Relaxed point defects in GaSI (Pca21)

Each is one defect in a periodic cell, named by the atoms that it adds and removes. Nearby atoms may have rearranged, and its site needn't be the most stable one. Unless it was free, the lattice is the bulk crystal's, which may come from another functional.

P in place of one S atom (Ga16I16PS15, charge -1), relaxed in r2SCAN+rVV10:
48
Lattice="0 0 12.1294 -6.4474 -9.2969 6.0647 6.4474 -9.2969 6.0647" pbc="T T T"
I 0.145 -3.249 2.309
Ga -0.499 -0.905 2.965
I -0.18 -6.01 5.287
S -0.446 -0.929 5.349
Ga 0.553 -8.259 6.057
I 0.182 -12.523 8.326
I 3.403 -6.034 8.341
S -2.797 -10.161 8.382
S 3.654 -10.247 8.386
S 0.447 -8.365 8.377
I -2.867 -6.027 8.404
I 0.203 -3.28 8.382
Ga -0.61 -10.287 9.077
Ga 2.665 -8.306 9.062
Ga -3.922 -8.216 9.056
Ga -0.574 -1.031 9.119
I -0.145 -15.277 11.22
I -3.432 -12.551 11.392
I 2.983 -12.549 11.404
S -0.466 -10.194 11.402
S -3.686 -8.371 11.418
S 2.776 -8.398 11.392
I -0.16 -6.016 11.437
S -0.466 -0.843 11.41
Ga -2.677 -10.293 12.114
Ga 3.819 -10.321 12.112
Ga 0.582 -8.283 12.125
Ga 0.545 -17.482 12.226
I 0.171 -12.593 14.425
S -2.779 -10.196 14.438
S 3.677 -10.212 14.435
S 0.454 -8.42 14.445
I -3.019 -6.03 14.427
I 3.382 -6.035 14.422
P 0.316 -17.446 14.512
Ga -0.585 -10.342 15.163
Ga -3.808 -8.268 15.179
Ga 2.657 -8.292 15.164
I 3.022 -12.568 17.428
I -3.413 -12.557 17.466
S -0.471 -10.191 17.479
S -3.691 -8.381 17.474
S 2.756 -8.41 17.478
I -0.206 -15.303 17.588
Ga 0.567 -17.601 18.2
Ga -2.684 -10.296 18.21
Ga 3.804 -10.337 18.21
S 0.448 -17.704 20.515

P in place of one S atom (Ga16I16PS15, charge +1), loosely relaxed in r2SCAN+rVV10:
48
Lattice="0 0 12.1294 -6.4474 -9.2969 6.0647 6.4474 -9.2969 6.0647" pbc="T T T"
I 0.155 -3.3 2.181
Ga -0.667 -1.151 3.097
I -0.216 -5.925 5.37
S -0.501 -1.2 5.415
Ga 0.526 -8.174 6.103
I 0.291 -12.588 8.343
I 3.148 -5.931 8.29
S -2.738 -10.259 8.394
S 3.616 -10.154 8.399
S 0.392 -8.379 8.422
I -2.98 -6.028 8.405
P -5.897 -8.503 8.548
I 0.226 -3.127 8.475
Ga -0.526 -10.369 9.091
Ga 2.588 -8.224 9.116
Ga -0.604 -0.884 9.129
Ga -3.617 -8.305 9.158
I -0.242 -15.133 11.442
I 2.955 -12.567 11.442
I -3.48 -12.509 11.401
S -0.392 -10.214 11.429
S 2.78 -8.369 11.432
I -0.203 -6.011 11.376
S -3.58 -8.395 11.492
Ga -5.754 -8.675 12.083
Ga 0.496 -17.346 12.209
Ga -2.556 -10.353 12.206
Ga 3.717 -10.333 12.191
Ga 0.565 -8.239 12.15
I 3.503 -5.99 14.377
I 0.22 -12.477 14.475
S -2.769 -10.159 14.507
S 3.638 -10.143 14.497
S 0.431 -8.294 14.469
I -3.009 -5.965 14.45
Ga -0.558 -10.233 15.217
Ga -3.798 -8.199 15.163
Ga 2.634 -8.184 15.176
I -0.259 -16.127 16.275
I -3.398 -12.539 17.471
I 3.111 -12.521 17.45
S -0.487 -10.11 17.521
S 5.962 -9.993 17.511
S -3.752 -8.317 17.499
S 2.723 -8.318 17.495
Ga -2.702 -10.265 18.188
Ga 3.756 -10.245 18.203
S 0.433 -17.569 20.385

P in place of one S atom (Ga16I16PS15, atomic moments summing to 0.6 μB), loosely relaxed in r2SCAN+rVV10:
48
Lattice="0 0 12.1294 -6.4474 -9.2969 6.0647 6.4474 -9.2969 6.0647" pbc="T T T"
I 0.178 -3.22 2.239
Ga -0.619 -1 3.063
I -0.19 -5.959 5.314
S -0.469 -1.087 5.396
Ga 0.55 -8.206 6.072
I 0.205 -12.533 8.305
I 3.374 -6.038 8.274
S -2.782 -10.175 8.397
S 3.61 -10.233 8.393
S 0.425 -8.351 8.395
I -2.907 -6 8.42
I 0.217 -3.221 8.428
Ga -0.58 -10.303 9.082
Ga 2.632 -8.282 9.086
Ga -3.778 -8.223 9.143
Ga -0.582 -0.976 9.13
I -0.192 -15.196 11.281
I 2.945 -12.576 11.417
I -3.445 -12.547 11.398
S -0.433 -10.212 11.411
S 2.774 -8.406 11.406
I -0.165 -6.014 11.42
S -0.476 -0.78 11.431
S -3.642 -8.398 11.477
Ga 3.766 -10.351 12.146
Ga -5.841 -8.481 12.129
Ga 0.574 -8.274 12.134
Ga 0.507 -17.403 12.184
Ga -2.621 -10.334 12.16
I -3.034 -5.993 14.422
I 3.468 -6.034 14.356
P 0.455 -17.644 14.522
I 0.194 -12.536 14.451
S -2.772 -10.181 14.476
S 3.665 -10.195 14.463
S 0.451 -8.37 14.454
Ga -0.574 -10.292 15.199
Ga 2.657 -8.25 15.156
Ga -3.797 -8.232 15.172
I -0.285 -15.681 17.051
I 3.063 -12.544 17.432
I -3.405 -12.53 17.474
S -0.482 -10.139 17.508
S 2.747 -8.363 17.473
S -3.722 -8.331 17.487
Ga -2.699 -10.259 18.207
Ga 3.778 -10.292 18.206
S 0.44 -17.644 20.482
